Relaxed structures: R-3m Ti5Al2C3(0001) on Fddd TiSi2(001)

7 cells of Ti5Al2C3(0001) on 3 of TiSi2(001), with [5-4-10] along [010]; the film is strained by +2.2% and +1.6% in the plane and −1.0% along its normal. The learned potential PET-MAD placed the film on the substrate, for up to three pairs of terminations. DFT then relaxed up to 6 Å on each side of the interface, with the rest of the substrate held and the rest of the film rigid, and the same atoms of each slab alone.

The interface (14 Al, 21 C, 36 Si and 53 Ti atoms), relaxed in r2SCAN+rVV10:
124
Lattice="7.1139 4.1312 0 -7.1555 4.1312 0 0 0 40.32" pbc="T T F"
Si -2.375 1.488 6.906
Si 2.381 1.488 6.906
Si -0.024 2.642 6.908
Ti -2.403 4.13 6.883
Ti 2.353 4.13 6.883
Ti 7.11 4.13 6.883
Si -0.018 5.619 6.906
Si -2.423 6.773 6.908
Si 2.333 6.773 6.908
Si 0.021 1.376 9.014
Si -2.422 2.752 9.013
Si 2.334 2.752 9.013
Ti -4.778 4.131 8.987
Ti -0.022 4.131 8.987
Ti 4.735 4.131 8.987
Si -2.378 5.507 9.014
Si 2.378 5.507 9.014
Si -0.065 6.883 9.013
Ti -1.2 2.065 11.122
Ti 3.556 2.065 11.122
Si -3.562 3.47 11.119
Si 1.195 3.47 11.119
Si 5.951 3.47 11.119
Si -5.997 4.792 11.119
Si -1.241 4.792 11.119
Si 3.515 4.792 11.119
Ti 1.157 6.197 11.122
Ti 1.175 2.07 13.233
Si -1.182 3.453 13.224
Si -3.657 4.81 13.224
Ti -1.234 6.193 13.233
Ti 3.533 6.191 13.206
Si -5.946 3.466 13.269
Si 3.591 3.461 13.259
Si 1.139 4.801 13.251
Si 5.914 4.781 13.25
Si -2.377 1.373 15.308
Ti -2.413 4.173 15.297
Si 2.334 6.804 15.35
Si 2.377 1.413 15.424
Si -0.045 2.757 15.38
Ti 2.363 4.115 15.406
Si 0.011 5.568 15.374
Si -2.437 6.833 15.425
Ti 0.005 0.018 15.477
Si -2.411 2.749 17.27
Ti -4.833 3.985 17.419
Ti -0.068 4.225 17.428
Ti 4.881 4.161 17.439
Si -2.55 5.313 17.622
Si 2.536 5.352 17.641
Si -0.029 1.641 17.698
Si 2.383 2.782 17.712
Si -0.055 6.865 17.719
Ti -2.313 2.68 19.776
Ti -4.362 5.121 19.839
Ti -1.309 5.706 19.841
Ti 1.649 6.251 19.835
Ti -0.27 0.286 19.876
Ti 0.746 3.228 19.866
Ti 3.706 3.881 19.884
C 1.074 1.504 20.948
C -4.038 3.291 20.853
C -0.984 3.876 20.875
C 2.049 4.475 20.94
C 5.118 5.055 20.893
C -3.034 6.251 20.931
C 0.011 6.828 20.977
Ti -0.649 2.105 22.184
Ti 2.412 2.695 22.213
Ti 5.465 3.294 22.204
Ti -5.729 3.878 22.197
Ti -2.681 4.461 22.172
Ti 0.357 5.05 22.195
Ti 3.418 5.667 22.178
C -0.291 0.337 23.482
C -2.343 2.695 23.471
C 0.71 3.282 23.481
C 3.763 3.879 23.481
C -4.388 5.056 23.477
C -1.342 5.646 23.477
C 1.718 6.237 23.476
Ti 1.057 1.519 24.536
Ti -4.048 3.29 24.536
Ti -0.993 3.88 24.536
Ti 2.061 4.47 24.536
Ti 5.116 5.061 24.536
Ti -3.044 6.241 24.536
Ti 0.011 6.831 24.536
Al -0.644 2.111 26.807
Al 2.411 2.701 26.807
Al 5.466 3.292 26.807
Al -5.749 3.882 26.807
Al -2.694 4.472 26.807
Al 0.361 5.062 26.807
Al 3.415 5.652 26.807
Ti 1.057 1.524 29.041
Ti -4.048 3.295 29.041
Ti -0.993 3.885 29.041
Ti 2.061 4.475 29.041
Ti 5.116 5.065 29.041
Ti -3.044 6.245 29.041
Ti 0.011 6.835 29.041
C -0.297 0.344 30.172
C -2.347 2.704 30.172
C 0.708 3.295 30.172
C 3.763 3.885 30.172
C -4.397 5.065 30.172
C -1.343 5.655 30.172
C 1.712 6.245 30.172
Ti -0.645 2.114 31.316
Ti 2.41 2.704 31.316
Ti 5.465 3.294 31.316
Ti -5.75 3.884 31.316
Ti -2.695 4.474 31.316
Ti 0.359 5.064 31.316
Ti 3.414 5.655 31.316
Al 1.062 1.526 33.523
Al -4.043 3.296 33.523
Al -0.989 3.887 33.523
Al 2.066 4.477 33.523
Al 5.121 5.067 33.523
Al -3.039 6.247 33.523
Al 0.016 6.838 33.523

The strained slab of R-3m Ti5Al2C3(0001) alone (14 Al, 21 C and 35 Ti atoms), relaxed in r2SCAN+rVV10:
70
Lattice="7.1139 4.1312 0 -7.1555 4.1312 0 0 0 26.88" pbc="T T F"
Ti -0.287 0.335 6.612
Ti -2.338 2.696 6.612
Ti 0.717 3.286 6.612
Ti 3.772 3.876 6.612
Ti -4.388 5.056 6.612
Ti -1.333 5.647 6.612
Ti 1.721 6.237 6.612
C 1.061 1.52 7.598
C -4.044 3.291 7.598
C -0.989 3.881 7.598
C 2.065 4.471 7.598
C 5.12 5.061 7.598
C -3.04 6.242 7.598
C 0.015 6.832 7.598
Ti -0.641 2.11 8.927
Ti 2.414 2.7 8.927
Ti 5.469 3.29 8.927
Ti -5.746 3.88 8.927
Ti -2.691 4.471 8.927
Ti 0.363 5.061 8.927
Ti 3.418 5.651 8.927
C -0.292 0.337 10.195
C -2.343 2.698 10.195
C 0.712 3.288 10.195
C 3.767 3.878 10.195
C -4.393 5.059 10.195
C -1.338 5.649 10.195
C 1.716 6.239 10.195
Ti 1.059 1.519 11.249
Ti -4.047 3.29 11.249
Ti -0.992 3.88 11.249
Ti 2.063 4.47 11.249
Ti 5.118 5.061 11.249
Ti -3.042 6.241 11.249
Ti 0.013 6.831 11.249
Al -0.642 2.111 13.521
Al 2.413 2.701 13.521
Al 5.467 3.292 13.521
Al -5.747 3.882 13.521
Al -2.693 4.472 13.521
Al 0.362 5.062 13.521
Al 3.417 5.652 13.521
Ti 1.059 1.524 15.755
Ti -4.046 3.295 15.755
Ti -0.992 3.885 15.755
Ti 2.063 4.475 15.755
Ti 5.118 5.065 15.755
Ti -3.042 6.245 15.755
Ti 0.013 6.835 15.755
C -0.295 0.344 16.885
C -2.345 2.704 16.885
C 0.709 3.295 16.885
C 3.764 3.885 16.885
C -4.396 5.065 16.885
C -1.341 5.655 16.885
C 1.714 6.245 16.885
Ti -0.643 2.114 18.029
Ti 2.412 2.704 18.029
Ti 5.466 3.294 18.029
Ti -5.748 3.884 18.029
Ti -2.693 4.474 18.029
Ti 0.361 5.064 18.029
Ti 3.416 5.655 18.029
Al 1.063 1.526 20.237
Al -4.042 3.296 20.237
Al -0.987 3.887 20.237
Al 2.068 4.477 20.237
Al 5.123 5.067 20.237
Al -3.037 6.247 20.237
Al 0.017 6.838 20.237
